Computed properties of ScMoS3 (P-6m2)

This crystal was built from ScMoSe3 (P-6m2; itself a randomly generated crystal) by replacing Se by S.

How was it computed?
GPAW relaxed the cell in PBE, with GPAW's PBE PAW data sets, plane waves to 500 eV, Gaussian smearing of 0.1 eV. A copy was also relaxed with the machine-learned potential PET-MAD-S 1.6, r2SCAN (our DFT code) and PBEsol (our DFT code).

Computing times, on virtual CPUs of a shared Intel Xeon (Granite Rapids) server
Method | k-points | One run
PBE (GPAW) | 11×11×5 | not given
PBEsol (our DFT code) | 11×11×5 | 10 s on 1 CPU
r2SCAN (our DFT code) | 11×11×5 | 49 s on 1 CPU
PET-MAD-S 1.6 | n/a | under 1 s on 1 CPU
One run is the wall time to compute the 5-atom cell from scratch, at fixed geometry with those k-points, plus any analysis of its bands, orbitals and charges, which differs between methods.

The density of states is a broadened average over interpolated bands, and can be 20% or more from the value at the Fermi level itself. The formation energy's elemental references include the S8 molecule.

Where are the atoms?
The crystal is hexagonal (P-6m2). Its primitive cell in fractional coordinates:
a, b, c = 3.858, 3.858, 7.968 Å; α, β, γ = 90°, 90°, 120°
Sc 0.6667 0.3333 0.5
S 0.6667 0.3333 0
S 0.3333 0.6667 0.3179
S 0.3333 0.6667 0.6821
Mo 0.3333 0.6667 0

What does the calculation predict?
Method | Formation energy (eV/atom) | Volume per atom (Å³) | Bulk modulus (GPa) | Density of states at E_F (states/eV per atom)
PBE | −1.014 | 20.54 | n/a | 0.44
PET-MAD-S 1.6 | −1.195 | 20.47 | 113 | n/a
r2SCAN | −1.203 | 20.37 | n/a | 0.38
PBEsol | −1.059 | 19.86 | n/a | 0.43

It has no band gap in PBE, and the states at the Fermi level are mainly Mo d.

What is known of its stability?
At 0 K, PET-MAD-S 1.6 finds no imaginary vibration in a supercell of 20 atoms.